Relaxed point defects in BeMg3Li2In2Te8 (P-4)

Each is one defect in a periodic cell, named by the atoms that it adds and removes. Nearby atoms may have rearranged, and its site needn't be the most stable one. Unless it was free, the lattice is the bulk crystal's, which may come from another functional.

One Li vacancy (Be8In16Li15Mg24Te64, charge -1), relaxed in r2SCAN+rVV10:
127
Lattice="0 12.6752 -12.513 12.6752 0 -12.513 -12.6752 0 -12.513" pbc="T T T"
Te 1.563 11.071 -32.923
Mg -3.172 9.519 -31.286
Mg 3.155 9.523 -31.298
Mg -6.324 12.67 -31.287
Te 1.63 7.904 -29.652
Te -1.623 11.134 -29.667
Te 4.707 11.118 -29.655
In 0 3.17 -28.02
Li -3.167 6.334 -28.026
Li 3.167 6.335 -28.034
In -6.336 9.507 -28.04
In -0.015 9.51 -28.045
In 6.337 9.507 -28.046
Te 1.488 4.921 -26.421
Te -1.481 7.755 -26.419
Te 4.853 7.761 -26.427
Te -4.855 11.256 -26.423
Te 1.483 11.253 -26.43
Te 7.823 11.252 -26.428
Be 0.028 0.028 -24.994
Mg 3.114 3.138 -24.981
Mg -3.111 3.201 -24.981
Be -6.322 6.34 -25.024
Be -0.023 6.31 -24.994
Be 6.325 6.33 -25.021
Mg -9.498 9.517 -25.031
Mg -3.172 9.497 -25.031
Mg 3.162 9.499 -25.023
Be -6.349 12.673 -25.024
Te 1.312 1.564 -23.562
Te -1.31 4.776 -23.56
Te 4.895 4.852 -23.632
Te -4.904 7.817 -23.62
Te 1.426 7.819 -23.632
Te 7.754 7.828 -23.638
Te -7.767 11.198 -23.619
Te -1.416 11.185 -23.634
Te 4.925 11.187 -23.636
Te 11.252 11.196 -23.632
In -3.106 6.289 -22.076
In -3.114 0.053 -21.984
In 3.117 6.286 -21.983
Li -6.336 9.505 -22.014
Li 0.002 9.491 -22.007
Li 6.34 9.506 -22
In -3.173 12.673 -22.033
Te -1.463 1.737 -20.529
Te 1.462 4.607 -20.526
Te 4.745 1.623 -20.414
Te -4.745 4.717 -20.416
Te 7.899 4.714 -20.408
Te -1.564 7.946 -20.408
Te -7.906 7.963 -20.404
Te 4.759 7.95 -20.416
Te 11.108 7.963 -20.408
Te -4.77 11.053 -20.404
Te 1.57 11.052 -20.408
Te 7.919 11.064 -20.417
Mg 6.319 0.014 -18.791
Mg -0.046 0.063 -18.839
Mg -3.118 3.122 -18.832
Mg 3.115 3.217 -18.832
Mg 9.504 3.171 -18.771
Mg -6.318 6.327 -18.792
Mg 0.045 6.281 -18.835
Mg 6.326 6.344 -18.773
Mg -3.157 9.493 -18.785
Mg 3.173 9.494 -18.772
Te 1.632 1.563 -17.16
Te -1.633 4.777 -17.161
Te 1.626 7.881 -17.15
Te -4.698 1.569 -17.148
Te 7.963 1.557 -17.142
Te -7.962 4.784 -17.144
Te 4.699 4.77 -17.149
Te 11.048 4.776 -17.137
Te -4.706 7.896 -17.141
Te 7.971 7.896 -17.137
Te -1.629 11.111 -17.139
Te 4.708 11.116 -17.138
In -0.001 3.17 -15.559
Li -9.504 0.003 -15.515
Li -3.169 0 -15.526
Li 3.163 0.01 -15.531
Li 9.511 0.003 -15.52
In -6.34 3.163 -15.53
In 6.339 3.177 -15.53
Li -3.162 6.327 -15.531
Li 3.172 6.336 -15.525
In 0.016 9.506 -15.53
Te -7.83 1.432 -13.9
Te -1.478 1.428 -13.919
Te 4.86 1.421 -13.914
Te 11.19 1.417 -13.908
Te -4.859 4.917 -13.914
Te 1.478 4.91 -13.92
Te 7.831 4.906 -13.9
Te -1.481 7.76 -13.917
Te 4.859 7.758 -13.91
Te 1.486 11.259 -13.907
Be 0.001 0.001 -12.518
Be 6.353 0.009 -12.508
Mg -3.171 3.168 -12.525
Mg 3.174 3.172 -12.526
Be 0.001 6.337 -12.519
Mg -3.158 9.516 -12.511
Te -4.924 1.493 -11.12
Te 1.423 1.491 -11.122
Te 7.783 1.487 -11.121
Te -1.421 4.848 -11.121
Te 4.926 4.846 -11.12
Te 1.419 7.83 -11.124
In -9.567 0.051 -9.565
In 3.175 0 -9.514
Li -6.36 3.17 -9.496
Li 0.002 3.168 -9.495
Li 6.363 3.165 -9.497
In -3.173 6.34 -9.514
In 3.174 6.341 -9.521
Li 0.002 9.52 -9.495
Te -1.57 1.622 -7.896
Te 4.778 1.625 -7.894
Te 1.571 4.717 -7.897
Mg 0.001 0 -6.258
Mg 3.171 3.168 -6.258
Mg 0.001 6.34 -6.258
Te 1.628 1.564 -4.623
